Relaxed point defects in CaSiO3 (P-1)

Each is one defect in a periodic cell, named by the atoms that it adds and removes. Nearby atoms may have rearranged, and its site needn't be the most stable one. Unless it was free, the lattice is the bulk crystal's, which may come from another functional.

One O vacancy (Ca18O53Si18, charge +2), loosely relaxed in r2SCAN:
89
Lattice="-8.261 -6.5134 0.0193 -5.5953 3.0503 8.6962 -6.1028 3.4226 -8.6968" pbc="T T T"
O -10.112 -0.75 -7.531
O -7.012 3.688 -7.528
O -13.046 -1.577 -6.551
O -8.442 1.141 -6.54
Si -9.509 -0.007 -6.166
Si -14.414 -2.336 -6.139
Ca -6.149 0.695 -5.733
Ca -11.62 -3.454 -5.574
O -15.461 -1.283 -5.406
O -8.761 -1.238 -5.329
O -5.811 2.928 -5.229
O -10.581 0.575 -5.126
O -10.367 -3.624 -3.56
O -13.568 0.499 -3.569
O -8.824 2.712 -3.59
O -6.875 0.535 -3.476
O -12.186 -1.81 -3.357
Ca -15.941 0.298 -3.171
Ca -9.328 0.404 -3.113
Ca -6.536 2.769 -2.97
Si -13.251 -0.767 -2.639
Si -9.911 3.357 -2.601
Si -11.438 -3.041 -2.52
Si -6.533 -0.715 -2.547
O -14.63 -1.539 -2.309
O -11.069 2.298 -2.277
O -4.244 2.323 -2.166
O -7.901 -1.474 -2.134
O -9.658 -4.992 -1.164
O -10.835 -2.299 -1.155
O -19.03 -0.45 -1.153
O -12.507 -0.337 -1.208
O -5.673 -0.226 -1.177
O -9.254 3.982 -1.213
O -15.668 0.644 -0.854
O -9.112 0.86 -0.848
O -13.549 2.321 -0.528
O -6.969 2.504 -0.549
Si -4.623 -1.045 -0.22
Si -11.851 -1.425 -0.129
Si -10.156 4.876 -0.144
Ca -15.251 -1.647 0.024
Ca -8.793 -1.306 -0.021
O -3.292 0.02 -0.007
Ca -17.75 1.305 0.031
Ca -11.289 1.646 -0.014
Ca -4.874 2.001 0.016
Ca -13.407 4.515 -0.025
Si -14.691 1.425 0.14
Si -8.124 1.637 0.135
Si -1.962 1.083 0.211
O -12.992 -2.321 0.54
O -11.31 4.009 0.541
O -17.428 -0.86 0.858
O -10.873 -0.645 0.866
O -10.835 -4.231 1.174
O -5.182 -1.478 1.175
O -14.036 0.337 1.22
O -7.511 0.449 1.163
O -9.026 2.53 1.205
O -8.775 -2.571 1.83
O -5.292 1.467 2.249
O -15.471 -2.301 2.287
O -11.912 1.538 2.32
Si -9.989 -3.451 2.397
Si -6.711 0.774 2.602
Si -8.369 3.155 2.592
Si -13.292 0.767 2.651
Ca -6.672 -2.732 2.888
Ca -13.298 -2.735 2.959
Ca -4.028 -0.517 3.045
Ca -10.604 -0.298 3.182
O -10.958 -2.659 3.398
O -7.731 1.833 3.375
O -6.499 -0.514 3.52
O -12.976 -0.499 3.583
O -9.454 3.802 3.582
O -13.939 -2.909 5.188
O -9.48 -0.765 5.308
O -4.449 1.255 5.314
O -11.081 1.282 5.417
Ca -8.151 3.608 5.647
Ca -7.139 -0.687 5.748
Ca -13.768 -0.692 5.822
Si -5.467 2.316 6.087
Si -10.45 0.026 6.309
O -6.887 1.623 6.44
O -11.663 -0.854 6.876
O -9.606 0.807 7.533

One O vacancy (Ca18O53Si18), loosely relaxed in r2SCAN:
89
Lattice="-8.261 -6.5134 0.0193 -5.5953 3.0503 8.6962 -6.1028 3.4226 -8.6968" pbc="T T T"
O -10.085 -0.617 -7.478
O -6.878 3.802 -7.523
O -12.93 -1.634 -6.455
O -8.357 1.171 -6.421
Si -14.341 -2.338 -6.093
Si -9.457 0.047 -6.101
Ca -6.178 0.678 -5.783
Ca -11.604 -3.567 -5.708
Ca -10.053 3.027 -5.514
O -15.365 -1.267 -5.342
O -8.763 -1.242 -5.311
O -5.807 2.888 -5.211
O -10.56 0.672 -5.119
O -10.467 -3.736 -3.562
O -13.593 0.503 -3.489
O -6.927 0.529 -3.494
O -12.284 -1.843 -3.347
O -8.818 2.832 -3.331
Ca -16.037 0.426 -3.044
Ca -9.382 0.478 -3.027
Ca -13.219 2.723 -2.91
Ca -6.554 2.749 -2.926
Si -11.562 -3.118 -2.568
Si -13.324 -0.793 -2.596
Si -6.644 -0.767 -2.604
Si -9.993 3.432 -2.381
O -14.726 -1.522 -2.26
O -8.028 -1.527 -2.284
O -11.063 2.219 -2.211
O -4.383 2.265 -2.229
O -10.921 -2.447 -1.194
O -12.555 -0.431 -1.161
O -5.877 -0.391 -1.169
O -15.75 0.744 -0.793
O -9.077 0.698 -0.797
O -2.447 0.724 -0.816
O -8.547 -4.113 -0.532
O -13.592 2.402 -0.503
O -6.965 2.445 -0.539
Si -10.259 4.786 -0.299
Si -11.865 -1.562 -0.127
Si -5.238 -1.528 -0.104
Ca -6.296 -4.902 -0.048
Ca -8.635 -1.676 -0.002
Ca -11.351 1.602 0.014
Ca -4.665 1.633 0.012
Ca -13.688 4.819 0.016
Si -9.692 -5.003 0.144
Ca -15.191 -1.651 0.059
Si -8.075 1.508 0.134
Si -14.746 1.524 0.165
O -6.388 -2.443 0.529
O -11.433 4.019 0.5
O -12.996 -2.467 0.553
O -17.432 -1.006 0.662
O -10.873 -0.767 0.832
O -4.258 -0.743 0.88
O -10.623 -4.084 1.198
O -14.1 0.377 1.218
O -7.404 0.389 1.182
O -9.033 2.422 1.164
O -8.896 -2.285 2.245
O -15.545 -2.326 2.277
O -11.916 1.488 2.305
O -5.27 1.514 2.322
Si -8.407 3.075 2.548
Si -9.987 -3.415 2.569
Si -13.312 0.756 2.642
Si -6.661 0.755 2.624
Ca -6.714 -2.784 2.92
Ca -13.36 -2.772 2.953
Ca -10.563 -0.44 3.08
O -7.745 1.782 3.355
O -13.029 -0.546 3.522
O -6.391 -0.548 3.505
O -9.516 3.713 3.513
O -11.093 -2.801 3.554
O -14.152 -2.928 5.196
O -9.38 -0.665 5.18
O -4.568 1.215 5.332
O -11.164 1.254 5.347
Ca -8.35 3.474 5.624
Ca -13.798 -0.702 5.779
Si -5.612 2.284 6.061
Si -10.487 -0.033 6.152
O -11.598 -1.158 6.448
O -7.007 1.547 6.406
O -13.064 -3.867 7.493
O -9.874 0.625 7.54

One O vacancy (Ca18O53Si18, charge +1, atomic moments summing to 0.5 μB), relaxed in r2SCAN:
89
Lattice="-8.261 -6.5134 0.0193 -5.5953 3.0503 8.6962 -6.1028 3.4226 -8.6968" pbc="T T T"
O -15.086 -2.677 -7.49
O -10.135 -0.629 -7.535
O -8.389 1.148 -6.472
O -12.917 -1.55 -6.417
Si -9.495 0.029 -6.151
Si -14.314 -2.291 -6.065
Ca -6.188 0.703 -5.786
Ca -11.589 -3.544 -5.608
Ca -12.865 0.616 -5.58
O -8.82 -1.251 -5.332
O -15.349 -1.216 -5.327
O -10.597 0.664 -5.174
O -5.784 2.927 -5.19
O -10.435 -3.725 -3.502
O -6.949 0.493 -3.546
O -8.835 2.728 -3.542
O -13.618 0.504 -3.428
O -12.239 -1.807 -3.323
Ca -16.05 0.366 -3.066
Ca -9.399 0.401 -3.091
Ca -13.242 2.735 -2.894
Ca -6.569 2.708 -2.923
Si -6.667 -0.797 -2.657
Si -13.327 -0.807 -2.562
Si -9.942 3.35 -2.565
Si -11.549 -3.1 -2.535
O -14.709 -1.574 -2.264
O -8.044 -1.538 -2.272
O -11.052 2.234 -2.247
O -4.383 2.287 -2.228
O -19.162 -0.46 -1.172
O -5.868 -0.373 -1.244
O -9.32 4 -1.179
O -10.94 -2.426 -1.145
O -12.576 -0.413 -1.133
O -15.751 0.681 -0.807
O -9.088 0.701 -0.824
O -2.367 0.761 -0.827
O -8.467 -4.053 -0.474
O -13.609 2.389 -0.518
O -6.928 2.383 -0.524
Si -5.158 -1.454 -0.212
Si -11.915 -1.538 -0.094
Si -10.27 4.899 -0.139
Ca -15.307 -1.72 0.026
Ca -8.819 -1.607 -0.041
Ca -17.961 1.407 -0.02
Ca -11.339 1.632 0.006
Ca -4.643 1.71 0.019
Ca -13.639 4.823 0.006
Si -14.755 1.491 0.142
Si -8.077 1.485 0.133
Si -9.633 -4.964 0.155
O -11.431 4.027 0.519
O -13.043 -2.451 0.567
O -17.539 -0.819 0.842
O -4.216 -0.704 0.811
O -10.902 -0.752 0.853
O -10.597 -4.059 1.191
O -7.421 0.338 1.176
O -14.121 0.37 1.216
O -9.028 2.389 1.183
O -8.832 -2.28 2.185
O -15.569 -2.335 2.276
O -11.954 1.513 2.301
O -5.28 1.5 2.299
Si -9.957 -3.372 2.55
Si -6.667 0.734 2.616
Si -13.341 0.759 2.636
Si -8.414 3.055 2.569
Ca -13.368 -2.768 2.954
Ca -10.592 -0.377 3.092
Ca -3.929 -0.422 3.089
O -7.739 1.76 3.363
O -11.065 -2.738 3.519
O -6.378 -0.563 3.505
O -13.049 -0.534 3.529
O -9.52 3.688 3.544
O -14.108 -2.944 5.214
O -9.395 -0.707 5.161
O -11.209 1.187 5.324
O -4.519 1.22 5.331
Ca -8.31 3.488 5.635
Ca -13.769 -0.726 5.801
Si -10.496 -0.079 6.133
Si -5.579 2.264 6.073
O -6.974 1.532 6.41
O -11.589 -1.184 6.517
O -9.843 0.631 7.488

One interstitial Cu atom (Ca18CuO54Si18, charge +1), loosely relaxed in r2SCAN:
91
Lattice="-8.261 -6.5134 0.0193 -5.5953 3.0503 8.6962 -6.1028 3.4226 -8.6968" pbc="T T T"
O -10.051 -0.621 -7.565
O -14.953 -2.632 -7.492
O -8.387 1.219 -6.444
O -12.871 -1.475 -6.254
Si -9.429 0.035 -6.198
Si -14.281 -2.262 -6.02
Ca -6.181 0.715 -5.8
Ca -11.581 -3.659 -5.64
O -8.755 -1.221 -5.359
O -15.396 -1.24 -5.33
O -10.598 0.607 -5.218
O -5.764 2.931 -5.179
Cu -11.482 -0.84 -4.461
O -10.449 -3.754 -3.506
O -13.581 0.423 -3.548
O -6.877 0.5 -3.537
O -8.782 2.759 -3.528
O -12.385 -1.968 -3.284
Ca -9.243 0.464 -3.05
Ca -13.196 2.65 -2.904
Ca -6.524 2.698 -2.908
Si -6.602 -0.808 -2.659
Si -13.423 -0.822 -2.563
Si -9.901 3.374 -2.555
Si -11.546 -3.204 -2.485
O -14.807 -1.569 -2.28
O -8.004 -1.545 -2.348
O -10.988 2.23 -2.249
O -4.355 2.173 -2.177
O -10.952 -2.436 -1.157
O -12.623 -0.441 -1.177
O -5.852 -0.41 -1.227
O -9.318 4.041 -1.158
O -2.349 0.621 -0.799
O -15.72 0.682 -0.83
O -9.032 0.654 -0.806
O -8.562 -4.075 -0.555
O -13.551 2.354 -0.537
O -6.923 2.379 -0.513
Si -5.232 -1.538 -0.161
Ca -8.712 -1.686 -0.101
Si -11.934 -1.538 -0.115
Si -10.289 4.969 -0.146
Ca -6.275 -4.863 0.016
Ca -15.343 -1.719 0.01
Ca -11.278 1.641 0.009
Ca -4.659 1.61 0.046
Ca -13.693 4.768 -0.049
Si -9.637 -5.031 0.145
Si -14.709 1.465 0.115
Si -8.046 1.459 0.154
O -13.052 -2.467 0.543
O -6.404 -2.44 0.455
O -11.433 4.068 0.515
O -4.273 -0.758 0.845
O -17.561 -0.739 0.831
O -10.945 -0.712 0.814
O -10.654 -4.179 1.185
O -14.092 0.352 1.205
O -7.372 0.358 1.226
O -9.032 2.347 1.189
O -15.617 -2.333 2.25
O -9.018 -2.275 2.152
O -11.92 1.523 2.284
O -5.238 1.532 2.331
Si -10.06 -3.44 2.539
Si -13.298 0.759 2.611
Si -8.432 3.031 2.566
Ca -6.878 -2.545 2.734
Si -6.621 0.775 2.653
Ca -13.411 -2.74 2.922
Ca -10.582 -0.44 3.061
Ca -3.865 -0.352 3.068
O -7.71 1.786 3.386
O -11.158 -2.814 3.521
O -13.026 -0.529 3.513
O -6.321 -0.515 3.548
O -9.536 3.655 3.544
O -14.141 -2.966 5.182
O -9.363 -0.736 5.159
O -11.134 1.196 5.31
O -4.474 1.232 5.323
Ca -10.048 -3.054 5.634
Ca -8.326 3.382 5.645
Ca -13.758 -0.746 5.775
Si -5.572 2.253 6.048
Si -10.456 -0.082 6.133
O -6.945 1.47 6.372
O -11.57 -1.194 6.467
O -13.071 -3.85 7.491
O -9.843 0.612 7.507

One interstitial Cu atom (Ca18CuO54Si18, charge +3), loosely relaxed in r2SCAN:
91
Lattice="-8.261 -6.5134 0.0193 -5.5953 3.0503 8.6962 -6.1028 3.4226 -8.6968" pbc="T T T"
O -10.188 -0.937 -7.472
O -6.916 3.756 -7.499
O -8.913 1.188 -6.536
O -12.934 -1.635 -6.439
Cu -10.587 1.971 -6.205
Si -14.316 -2.376 -6.111
Si -9.616 -0.248 -6.132
Ca -6.106 0.648 -5.741
Ca -11.59 -3.639 -5.64
O -15.329 -1.244 -5.393
O -8.662 -1.252 -5.32
O -5.822 2.857 -5.214
O -10.739 0.408 -5.132
O -8.842 2.847 -3.607
O -10.403 -3.703 -3.542
O -13.623 0.517 -3.486
O -6.963 0.505 -3.542
O -12.216 -1.785 -3.371
Ca -9.382 0.388 -3.035
Ca -16.026 0.464 -3.009
Ca -6.554 2.723 -2.943
Ca -13.221 2.682 -2.833
Si -11.518 -3.068 -2.578
Si -13.316 -0.794 -2.611
Si -6.655 -0.784 -2.648
Si -9.972 3.336 -2.571
O -14.699 -1.57 -2.328
O -8.025 -1.553 -2.294
O -11.029 2.168 -2.296
O -4.353 2.302 -2.292
O -10.933 -2.416 -1.167
O -12.561 -0.384 -1.184
O -5.899 -0.372 -1.211
O -9.402 3.967 -1.162
O -15.673 0.558 -0.804
O -9.059 0.656 -0.828
O -2.473 0.69 -0.775
O -6.958 2.415 -0.587
O -8.547 -4.124 -0.479
O -13.632 2.377 -0.452
Si -5.295 -1.484 -0.158
Si -11.907 -1.507 -0.129
Ca -4.683 1.796 -0.061
Ca -13.666 4.802 -0.062
Si -10.324 4.913 -0.126
Ca -15.355 -1.768 -0.035
Ca -8.716 -1.678 -0.043
Ca -17.939 1.535 0.002
Ca -11.271 1.614 -0.003
Si -8.046 1.466 0.096
Si -9.695 -5.031 0.162
Si -14.699 1.353 0.158
O -13.049 -2.424 0.517
O -6.327 -2.412 0.626
O -11.483 4.04 0.561
O -17.557 -0.829 0.83
O -10.914 -0.734 0.854
O -4.346 -0.592 0.878
O -7.256 0.365 1.088
O -10.633 -4.105 1.22
O -13.991 0.296 1.243
O -9.018 2.274 1.204
O -15.603 -2.41 2.253
O -9.01 -2.149 2.308
O -11.854 1.531 2.287
O -5.186 1.638 2.293
Si -6.5 0.74 2.5
Si -9.999 -3.366 2.551
Si -13.196 0.722 2.63
Si -8.38 2.929 2.583
Ca -13.431 -2.621 2.9
Ca -6.953 -2.905 2.975
Ca -10.408 -0.223 3.061
O -6.04 -0.673 3.222
O -7.643 1.605 3.325
Ca -3.295 0.994 3.415
O -11.187 -3.113 3.603
O -12.875 -0.52 3.571
O -9.49 3.534 3.572
O -14.157 -2.942 5.202
O -9.342 -0.648 5.199
O -11.145 1.248 5.346
O -4.566 1.226 5.345
Ca -8.362 3.516 5.662
Ca -13.737 -0.743 5.815
Si -5.629 2.286 6.084
Si -10.451 -0.016 6.171
O -7.004 1.505 6.398
O -11.527 -1.155 6.524
O -4.86 2.634 7.517
O -9.855 0.686 7.572

One interstitial Cu atom (Ca18CuO54Si18, charge -1), loosely relaxed in r2SCAN:
91
Lattice="-8.261 -6.5134 0.0193 -5.5953 3.0503 8.6962 -6.1028 3.4226 -8.6968" pbc="T T T"
O -9.989 -0.511 -7.538
O -8.389 1.302 -6.496
O -13.086 -1.542 -6.427
Si -14.419 -2.365 -6.089
Si -9.45 0.086 -6.062
Ca -6.295 0.597 -5.775
Ca -11.693 -3.672 -5.646
O -8.228 -0.93 -5.444
O -15.531 -1.379 -5.328
O -10.471 1.039 -5.176
O -5.858 2.844 -5.242
Cu -10.896 -1.293 -4.686
O -10.549 -3.941 -3.484
O -13.585 0.427 -3.503
O -8.758 2.849 -3.52
O -6.92 0.559 -3.44
O -12.518 -2.09 -3.266
Ca -9.326 0.518 -3.071
Ca -13.208 2.667 -2.915
Ca -6.536 2.765 -2.935
Si -13.385 -0.851 -2.568
Si -6.658 -0.769 -2.602
Si -9.908 3.426 -2.579
Si -11.65 -3.307 -2.517
O -8.031 -1.552 -2.293
O -10.989 2.282 -2.262
O -14.821 -1.489 -2.208
O -4.454 2.057 -2.202
O -11.011 -2.593 -1.183
O -12.514 -0.474 -1.203
O -5.924 -0.408 -1.158
O -9.327 4.082 -1.177
O -2.415 0.693 -0.86
O -9.058 0.682 -0.81
O -15.727 0.767 -0.768
O -13.522 2.373 -0.554
O -8.551 -4.105 -0.519
O -6.934 2.408 -0.527
Si -11.888 -1.618 -0.144
Si -5.232 -1.518 -0.122
Si -10.306 4.971 -0.149
Ca -6.252 -4.826 0.038
Ca -15.355 -1.671 0.046
Ca -8.628 -1.715 -0.005
Ca -11.248 1.619 -0.047
Ca -4.706 1.61 0.033
Ca -13.7 4.792 -0.01
Si -9.697 -5.021 0.121
Si -8.057 1.485 0.132
Si -14.692 1.549 0.167
O -13.072 -2.445 0.545
O -6.359 -2.438 0.544
O -11.425 4.049 0.517
O -10.819 -0.894 0.78
O -17.561 -0.737 0.805
O -4.255 -0.667 0.797
O -9.034 2.388 1.15
O -10.658 -4.126 1.181
O -0.815 0.349 1.156
O -14.031 0.425 1.222
O -7.407 0.374 1.203
O -11.665 1.341 2.196
O -8.903 -2.374 2.267
O -15.636 -2.336 2.269
O -5.288 1.538 2.337
Si -10.035 -3.473 2.573
Si -13.141 0.793 2.582
Si -8.467 3.034 2.554
Si -6.663 0.758 2.651
Ca -13.412 -2.724 2.93
Ca -6.663 -2.731 2.923
Ca -10.463 -0.514 3.024
Ca -3.675 -0.301 2.99
O -7.765 1.78 3.37
O -11.135 -2.815 3.537
O -13 -0.503 3.513
O -9.602 3.616 3.516
O -6.462 -0.527 3.551
O -14.148 -2.944 5.178
O -9.395 -0.689 5.184
O -11.161 1.272 5.344
O -4.503 1.276 5.321
Ca -8.417 3.336 5.623
Ca -9.997 -3.003 5.685
Ca -13.852 -0.706 5.753
Si -10.507 -0.033 6.137
Si -5.605 2.28 6.052
O -6.976 1.493 6.365
O -11.619 -1.147 6.463
O -13.119 -3.843 7.508
O -9.874 0.641 7.512

One interstitial Cu atom (Ca18CuO54Si18, atomic moments summing to 0.5 μB), loosely relaxed in r2SCAN:
91
Lattice="-8.261 -6.5134 0.0193 -5.5953 3.0503 8.6962 -6.1028 3.4226 -8.6968" pbc="T T T"
O -9.99 -0.535 -7.553
O -15.072 -2.688 -7.507
O -8.377 1.348 -6.472
O -12.981 -1.508 -6.35
Si -9.385 0.128 -6.177
Si -14.351 -2.316 -6.055
Ca -6.235 0.656 -5.774
Ca -11.629 -3.705 -5.646
O -8.458 -1.007 -5.402
O -15.458 -1.305 -5.325
O -10.538 0.724 -5.197
O -5.808 2.884 -5.212
Cu -11.184 -1.17 -4.686
O -10.506 -3.89 -3.464
O -13.597 0.444 -3.518
O -6.896 0.53 -3.483
O -8.791 2.769 -3.533
O -12.445 -2.001 -3.272
Ca -9.293 0.432 -3.069
Ca -13.204 2.668 -2.91
Ca -6.545 2.741 -2.925
Si -13.399 -0.822 -2.567
Si -6.626 -0.787 -2.624
Si -9.915 3.373 -2.567
Si -11.608 -3.242 -2.506
O -8.013 -1.551 -2.315
O -11.002 2.234 -2.258
O -14.812 -1.517 -2.237
O -4.427 2.139 -2.186
O -10.984 -2.51 -1.168
O -12.568 -0.441 -1.184
O -5.885 -0.407 -1.187
O -9.329 4.039 -1.174
O -15.719 0.746 -0.794
O -9.045 0.658 -0.817
O -2.395 0.669 -0.819
O -8.553 -4.091 -0.532
O -13.523 2.381 -0.546
O -6.936 2.391 -0.522
Si -10.292 4.96 -0.152
Si -11.914 -1.571 -0.13
Si -5.235 -1.528 -0.133
Ca -6.261 -4.846 0.031
Ca -15.349 -1.696 0.032
Ca -8.679 -1.704 -0.045
Ca -11.257 1.619 -0.02
Ca -4.685 1.617 0.035
Ca -13.675 4.821 -0.035
Si -9.673 -5.016 0.14
Si -14.687 1.523 0.137
Si -8.054 1.462 0.137
O -13.071 -2.444 0.544
O -6.382 -2.441 0.51
O -11.424 4.059 0.526
O -10.881 -0.8 0.8
O -17.548 -0.744 0.802
O -4.273 -0.711 0.835
O -10.654 -4.133 1.186
O -14.054 0.411 1.218
O -7.386 0.354 1.204
O -9.04 2.344 1.17
O -8.958 -2.313 2.222
O -11.773 1.438 2.243
O -15.634 -2.365 2.262
O -5.271 1.549 2.325
Si -10.046 -3.448 2.565
Si -13.213 0.8 2.599
Si -6.639 0.76 2.639
Si -8.456 3.001 2.564
Ca -6.791 -2.65 2.847
Ca -13.412 -2.718 2.923
Ca -10.526 -0.465 3.049
Ca -3.847 -0.335 3.06
O -7.748 1.747 3.379
O -11.148 -2.807 3.536
O -13.026 -0.493 3.519
O -6.339 -0.524 3.533
O -9.575 3.599 3.537
O -14.133 -2.962 5.172
O -9.376 -0.704 5.175
O -11.146 1.236 5.332
O -4.5 1.228 5.318
Ca -8.377 3.372 5.642
Ca -10.01 -3.017 5.662
Ca -13.81 -0.73 5.769
Si -5.586 2.26 6.041
Si -10.481 -0.055 6.14
O -6.967 1.49 6.367
O -11.594 -1.168 6.468
O -13.093 -3.86 7.493
O -9.861 0.628 7.517

One interstitial Cu atom (Ca18CuO54Si18, charge +2, atomic moments summing to 1 μB), loosely relaxed in r2SCAN:
91
Lattice="-8.261 -6.5134 0.0193 -5.5953 3.0503 8.6962 -6.1028 3.4226 -8.6968" pbc="T T T"
O -10.103 -0.677 -7.486
O -6.91 3.791 -7.52
O -8.138 0.859 -6.49
O -13.009 -1.788 -6.216
Si -9.409 -0.101 -6.122
Si -14.485 -2.41 -6.021
Ca -11.242 -3.399 -5.711
O -8.874 -1.438 -5.325
O -15.474 -1.292 -5.308
O -6.348 2.737 -5.167
O -10.282 0.785 -5.087
Cu -8.128 1.784 -4.863
O -6.889 0.522 -3.571
O -8.715 2.935 -3.557
O -10.351 -3.717 -3.521
O -13.519 0.515 -3.511
O -12.064 -1.735 -3.35
Ca -16.02 0.402 -3.061
Ca -9.939 -0.018 -2.781
Ca -6.486 2.707 -2.731
Si -11.451 -3.082 -2.556
Si -13.22 -0.768 -2.612
Si -6.702 -0.762 -2.616
Si -9.923 3.357 -2.577
O -14.569 -1.562 -2.271
O -8.107 -1.486 -2.287
O -10.997 2.192 -2.346
O -4.319 2.352 -2.236
O -10.823 -2.384 -1.188
O -19.124 -0.437 -1.208
O -12.398 -0.359 -1.208
O -5.934 -0.398 -1.164
O -9.302 4.014 -1.209
O -15.732 0.676 -0.815
O -2.437 0.744 -0.832
O -9.164 0.804 -0.83
O -8.523 -4.108 -0.484
O -13.602 2.392 -0.526
O -6.937 2.386 -0.474
Si -10.235 4.941 -0.163
Si -11.815 -1.528 -0.123
Si -5.23 -1.512 -0.106
Ca -6.309 -4.903 0.02
Ca -15.253 -1.685 -0.011
Ca -11.359 1.648 -0.016
Ca -4.641 1.671 -0.008
Ca -13.676 4.826 -0.032
Si -9.694 -4.993 0.149
Ca -8.598 -1.688 0.055
Si -14.734 1.473 0.126
Si -8.153 1.549 0.146
O -12.987 -2.43 0.473
O -11.401 4.046 0.469
O -6.349 -2.439 0.577
O -17.499 -0.802 0.831
O -10.832 -0.76 0.858
O -4.225 -0.739 0.879
O -10.652 -4.085 1.197
O -14.081 0.332 1.175
O -7.607 0.376 1.216
O -9.038 2.528 1.2
O -15.469 -2.262 2.23
O -5.435 1.548 2.231
O -8.874 -2.341 2.268
O -11.935 1.448 2.293
Si -10.016 -3.425 2.576
Si -13.306 0.67 2.615
Si -6.814 0.781 2.606
Si -8.351 3.185 2.555
Ca -11.459 3.581 2.799
Ca -13.335 -2.771 2.918
Ca -6.728 -2.799 2.925
Ca -10.545 -0.458 3.095
Ca -4.207 -0.133 3.085
O -7.797 1.857 3.387
O -12.997 -0.601 3.514
O -6.472 -0.52 3.478
O -9.387 3.913 3.541
O -11.109 -2.785 3.554
O -14.098 -2.946 5.184
O -9.388 -0.66 5.189
O -4.55 1.19 5.298
O -11.242 1.214 5.365
Ca -8.27 3.494 5.619
Ca -13.708 -0.728 5.801
Ca -7.139 -0.676 5.778
Si -5.566 2.276 6.062
Si -10.493 -0.036 6.173
O -6.958 1.543 6.414
O -11.563 -1.181 6.524
O -9.861 0.658 7.537
